Relaxed surfaces of ZrNiTe2 (Pmna)

Miller indices refer to the conventional cell with roughly a = 8.2 Å, b = 7.4 Å, c = 6.7 Å. A slab's termination, or an adsorbate's site, needn't be the most stable one. Unless it was free, the lattice is the bulk crystal's, which may come from another functional.

A (010) slab with H added as an adsorbate (1 H, 8 Ni, 16 Te and 8 Zr atoms), relaxed in RPBE with the first 16 atoms held:
33
Lattice="6.7518 0 0 0 8.0703 0 0 0 27.3692" pbc="T T F"
Te 5.064 2.018 5.166
Te 5.064 6.053 5.166
Te 1.589 0 5.915
Te 1.787 4.035 5.915
Ni 5.758 0 6.67
Ni 4.369 4.035 6.67
Zr 3.376 1.69 7.554
Zr 0 2.345 7.554
Zr 0 5.725 7.554
Zr 3.376 6.38 7.554
Ni 0.993 0 8.439
Ni 2.383 4.035 8.439
Te 5.163 0 9.194
Te 4.965 4.035 9.194
Te 1.688 2.018 9.942
Te 1.688 6.053 9.942
Te 4.785 2.011 14.964
Te 4.785 6.059 14.964
Te 1.271 0 15.683
Te 1.54 4.035 15.706
Ni 5.469 0 16.47
Ni 4.166 4.035 16.49
Zr 6.484 2.361 17.336
Zr 6.484 5.709 17.336
Zr 3.096 1.648 17.357
Zr 3.096 6.422 17.357
Ni 2.12 4.035 18.211
Ni 0.792 0 18.311
H 2.466 0 18.343
Te 5.029 0 18.999
Te 4.711 4.035 18.994
Te 1.399 2.119 19.768
Te 1.399 5.951 19.768

A (010) slab with H added as an adsorbate (1 H, 8 Ni, 16 Te and 8 Zr atoms), relaxed in RPBE with the first 16 atoms held:
33
Lattice="6.7518 0 0 0 8.0703 0 0 0 27.3692" pbc="T T F"
Te 5.064 2.018 5.166
Te 5.064 6.053 5.166
Te 1.589 0 5.915
Te 1.787 4.035 5.915
Ni 5.758 0 6.67
Ni 4.369 4.035 6.67
Zr 3.376 1.69 7.554
Zr 0 2.345 7.554
Zr 0 5.725 7.554
Zr 3.376 6.38 7.554
Ni 0.993 0 8.439
Ni 2.383 4.035 8.439
Te 5.163 0 9.194
Te 4.965 4.035 9.194
Te 1.688 2.018 9.942
Te 1.688 6.053 9.942
Te 4.99 2.332 14.77
Te 4.929 6.353 14.772
Te 1.449 0.232 15.516
Te 1.69 4.279 15.552
Ni 5.625 0.299 16.292
Ni 4.308 4.331 16.309
Zr 3.232 1.972 17.039
Zr 6.667 6.019 17.106
Zr 6.616 2.649 17.212
Zr 3.269 6.676 17.164
Ni 0.871 0.292 18.066
Ni 2.348 4.279 18.075
Te 4.984 0.386 18.799
Te 4.881 4.441 18.835
H 0.003 2.993 19.311
Te 1.553 6.308 19.54
Te 1.657 2.244 19.598

A (010) slab (8 Ni, 16 Te and 8 Zr atoms), relaxed in RPBE with the first 16 atoms held:
32
Lattice="6.7518 0 0 0 8.0703 0 0 0 27.3692" pbc="T T F"
Te 5.064 2.018 5.166
Te 5.064 6.053 5.166
Te 1.589 0 5.915
Te 1.787 4.035 5.915
Ni 5.758 0 6.67
Ni 4.369 4.035 6.67
Zr 3.376 1.69 7.554
Zr 0 2.345 7.554
Zr 0 5.725 7.554
Zr 3.376 6.38 7.554
Ni 0.993 0 8.439
Ni 2.383 4.035 8.439
Te 5.163 0 9.194
Te 4.965 4.035 9.194
Te 1.688 2.018 9.942
Te 1.688 6.053 9.942
Te 4.95 2.018 14.841
Te 4.95 6.053 14.841
Te 1.475 0 15.588
Te 1.673 4.035 15.589
Ni 5.645 0 16.345
Ni 4.255 4.035 16.345
Zr 3.262 1.69 17.229
Zr 6.638 2.345 17.229
Zr 6.638 5.726 17.229
Zr 3.262 6.38 17.229
Ni 0.88 0 18.112
Ni 2.269 4.035 18.113
Te 5.049 0 18.869
Te 4.85 4.035 18.869
Te 1.574 2.018 19.617
Te 1.574 6.053 19.617

A (010) slab with CO added as an adsorbate (1 C, 8 Ni, 1 O, 16 Te and 8 Zr atoms), relaxed in RPBE with the first 16 atoms held:
34
Lattice="6.7518 0 0 0 8.0703 0 0 0 27.3692" pbc="T T F"
Te 5.064 2.018 5.166
Te 5.064 6.053 5.166
Te 1.589 0 5.915
Te 1.787 4.035 5.915
Ni 5.758 0 6.67
Ni 4.369 4.035 6.67
Zr 3.376 1.69 7.554
Zr 0 2.345 7.554
Zr 0 5.725 7.554
Zr 3.376 6.38 7.554
Ni 0.993 0 8.439
Ni 2.383 4.035 8.439
Te 5.163 0 9.194
Te 4.965 4.035 9.194
Te 1.688 2.018 9.942
Te 1.688 6.053 9.942
Te 5.069 1.564 14.842
Te 5.072 5.599 14.842
Te 1.794 3.583 15.591
Te 1.595 7.618 15.59
Ni 4.377 3.582 16.346
Ni 5.764 7.617 16.346
Zr 3.384 1.236 17.232
Zr 0.006 1.89 17.23
Zr 0.007 5.272 17.231
Zr 3.381 5.925 17.228
Ni 2.389 3.58 18.115
Ni 1.001 7.615 18.115
Te 4.971 3.577 18.871
Te 5.171 7.615 18.871
Te 1.692 1.564 19.619
Te 1.696 5.598 19.619
O 4.682 0.628 23.193
C 3.885 0.623 24.007

A (010) slab with CO added as an adsorbate (1 C, 8 Ni, 1 O, 16 Te and 8 Zr atoms), relaxed in RPBE with the first 16 atoms held:
34
Lattice="6.7518 0 0 0 8.0703 0 0 0 27.3692" pbc="T T F"
Te 5.064 2.018 5.166
Te 5.064 6.053 5.166
Te 1.589 0 5.915
Te 1.787 4.035 5.915
Ni 5.758 0 6.67
Ni 4.369 4.035 6.67
Zr 3.376 1.69 7.554
Zr 0 2.345 7.554
Zr 0 5.725 7.554
Zr 3.376 6.38 7.554
Ni 0.993 0 8.439
Ni 2.383 4.035 8.439
Te 5.163 0 9.194
Te 4.965 4.035 9.194
Te 1.688 2.018 9.942
Te 1.688 6.053 9.942
Te 5.368 2.065 14.805
Te 5.368 6.005 14.805
Te 1.955 4.035 15.627
Te 1.781 0 15.719
Ni 5.97 0 16.261
Ni 4.71 4.035 16.338
Zr 3.673 1.748 17.134
Zr 3.673 6.323 17.134
Zr 0.304 2.208 17.348
Zr 0.304 5.862 17.348
Ni 2.722 4.035 18.045
Te 5.337 0 18.757
Te 5.297 4.035 18.858
Te 2.089 2.092 19.653
Te 2.089 5.978 19.653
Ni 0.672 0 20.057
C 0.407 0 21.817
O 0.192 0 22.955
